Relaxed structures from a DFT study of the aqueous cleavage of the Ga-N bond of Ga(OH)2(H2O)-NHGa(OH)2(H2O) (a cluster model of GaN) by H2SO4; 3 further explicit waters, its parts already together

They can include metastable forms and fragments. Learned potentials proposed many of the starting structures.

The reactants' complex (2 Ga, 17 H, 1 N, 13 O and 1 S atoms, singlet), relaxed in B3LYP-D4 in a continuum of water:
34
pbc="F F F"
O -0.605 -0.372 3.796
Ga 0.208 -0.518 2.161
O 1.823 -1.409 2.084
O -0.892 -1.576 0.99
N 0.235 1.291 1.411
Ga 1.116 1.657 -0.265
O 1.279 0.137 -1.394
O -0.164 2.594 -1.38
O 2.676 2.548 -0.051
O -2.552 -0.395 -0.641
S -2.202 -0.248 -2.092
O -2.034 1.209 -2.388
O -0.887 -0.929 -2.33
O -3.243 -0.826 -2.937
O -2.596 1.823 0.989
O 0.148 -3.079 -0.857
O 2.588 -1.824 -0.384
H -0.623 -1.218 4.269
H 2.465 -1.068 2.725
H -1.54 -1.083 0.392
H -0.423 -2.23 0.37
H 0.641 1.91 2.123
H 1.853 -0.626 -1.032
H -0.939 2.028 -1.775
H 0.423 -0.268 -1.764
H 3.132 2.703 -0.893
H 1.097 -2.833 -0.827
H -0.557 3.387 -0.976
H -2.66 1.076 0.35
H -2.737 2.618 0.456
H -0.759 1.582 1.312
H -0.24 -2.475 -1.527
H 2.425 -1.683 0.598
H 3.544 -1.904 -0.516

The products' complex (2 Ga, 17 H, 1 N, 13 O and 1 S atoms, singlet), relaxed in B3LYP-D4 in a continuum of water:
34
pbc="F F F"
O 0.831 1.162 -1.798
Ga 0.753 2.417 -0.326
O 1.589 3.962 -0.83
O 1.433 1.664 1.199
N -1.182 2.632 0.004
Ga -1.184 -1.248 1.233
O -1.778 -2.098 2.751
O -0.215 0.113 2.392
O -2.156 0.013 0.262
O 0.102 -2.468 -1.69
S 1.195 -2.18 -0.733
O 0.57 -1.596 0.537
O 1.948 -3.37 -0.369
O 2.084 -1.121 -1.276
O 3.701 0.242 0.529
O -1.355 -0.076 -2.31
O -1.969 -2.783 -0.038
H 1.394 0.354 -1.61
H 1.287 4.269 -1.698
H 2.279 1.181 1.037
H -3.106 -0.178 0.279
H -1.663 3.087 -0.779
H -2.366 -2.842 2.556
H 0.447 0.735 1.913
H -1.352 3.204 0.837
H -1.629 1.698 0.157
H -0.806 0.678 2.914
H -0.076 0.762 -2.071
H 4.028 -0.361 1.214
H 3.221 -0.332 -0.109
H -1.744 -0.041 -1.393
H -0.953 -0.968 -2.342
H -1.983 -3.667 0.364
H -1.347 -2.845 -0.807

An intermediate (2 Ga, 17 H, 1 N, 13 O and 1 S atoms, singlet), relaxed in B3LYP-D4 in a continuum of water:
34
pbc="F F F"
O -1.253 0.644 3.741
Ga -0.287 0.383 2.213
O 1.271 -0.624 2.342
O -1.534 -0.464 1.024
N 0.265 1.963 1.195
Ga 1.333 1.681 -0.439
O 1.353 -0.057 -1.306
O 2.825 0.924 0.837
O 2.516 2.928 -1.073
O -2.246 1.111 -0.917
S -1.411 1.425 -2.101
O -0.2 2.223 -1.637
O -0.884 0.159 -2.693
O -2.142 2.218 -3.078
O -2.062 -2.296 -2.476
O -1.163 -2.823 -0.014
O 1.513 -2.168 0.146
H -0.715 1.029 4.449
H 1.445 -0.972 3.23
H -1.814 0.104 0.237
H -1.37 -1.403 0.684
H 0.813 2.559 1.827
H 0.567 -0.163 -1.909
H 2.443 0.266 1.485
H 1.435 -0.905 -0.731
H 2.122 3.441 -1.794
H -1.616 -3.576 0.395
H 3.558 0.477 0.383
H -3.026 -2.215 -2.535
H -1.717 -1.376 -2.583
H -0.564 2.511 0.946
H -1.548 -2.716 -0.93
H 1.475 -1.727 1.033
H 0.618 -2.562 0.047
